Relaxed crystal structures

Ag2CdSiS4 (P21/c), relaxed in r2SCAN:
{"group": "P2_1/n", "cell": {"a": 7.724, "b": 13.959, "c": 6.574, "beta": 88.04}, "sites": [["Cd", "4e", 0.4882, 0.1445, 0.3192], ["Ag", "4e", 0.0288, 0.1436, 0.2556], ["Ag", "4e", 0.7213, 0.4008, 0.3217], ["Si", "4e", 0.2407, 0.3955, 0.2935], ["S", "4e", 0.0119, 0.3217, 0.2091], ["S", "4e", 0.463, 0.3163, 0.1902], ["S", "4e", 0.2427, 0.0262, 0.3722], ["S", "4e", 0.7456, 0.0782, 0.1136]]}

Ag2HgSiS4 (Pc), relaxed in r2SCAN:
{"group": "Pn", "cell": {"a": 7.937, "b": 6.827, "c": 6.621, "beta": 90.42}, "sites": [["Ag", "2a", 0.75, 0.3118, 0], ["Ag", "2a", 0.4982, 0.8538, -0.0279], ["Hg", "2a", 0.233, 0.3097, -0.0075], ["Si", "2a", -0.0057, 0.8153, -0.0225], ["S", "2a", 0.219, 0.6741, 0.8759], ["S", "2a", 0.7706, 0.6696, 0.8744], ["S", "2a", -0.0112, 0.1063, 0.8577], ["S", "2a", -0.0046, 0.8118, 0.2987]]}

Cu2ZnSiO4 (Pc), relaxed in r2SCANh:
{"group": "Pn", "cell": {"a": 6.369, "b": 5.359, "c": 5.224, "beta": 92.07}, "sites": [["Cu", "2a", 0.75, 0.3231, 0], ["Cu", "2a", 0.5142, 0.7615, 0.9422], ["Zn", "2a", 0.2628, 0.321, -0.0295], ["Si", "2a", 0.0075, 0.8345, -0.0191], ["O", "2a", 0.2158, 0.6786, 0.8941], ["O", "2a", 0.8022, 0.6953, 0.8482], ["O", "2a", 0.0176, 0.1194, 0.8759], ["O", "2a", 0.9952, 0.8242, 0.2907]]}

Ag2CdGeS4 (Pc), relaxed in HSEsol:
{"group": "Pn", "cell": {"a": 7.969, "b": 6.846, "c": 6.562, "beta": 90.21}, "sites": [["Ag", "2a", 0.75, 0.3233, 0], ["Ag", "2a", 0.497, 0.8493, -0.0146], ["Cd", "2a", 0.2398, 0.3189, -0.0086], ["Ge", "2a", -0.0053, 0.821, -0.0133], ["S", "2a", 0.2256, 0.6724, 0.8795], ["S", "2a", 0.7646, 0.6733, 0.8754], ["S", "2a", -0.0074, 0.1241, 0.8697], ["S", "2a", -0.0034, 0.8165, 0.3235]]}

Ag2CdSiS4 (P21), relaxed in r2SCAN:
{"group": "P2_1", "cell": {"a": 6.803, "b": 6.58, "c": 7.986, "beta": 90.2}, "sites": [["Ag", "2a", 0.3051, 0.0249, 0.5054], ["Ag", "2a", 0.8544, 0.0008, 0.2867], ["Cd", "2a", 0.3142, 0.0123, -0.0081], ["Si", "2a", 0.8151, 0.0038, 0.7555], ["S", "2a", 0.6787, 0.9023, 0.9866], ["S", "2a", 0.6621, 0.8983, 0.5431], ["S", "2a", 0.1082, 0.887, 0.7498], ["S", "2a", 0.8131, 0.3276, 0.7533]]}
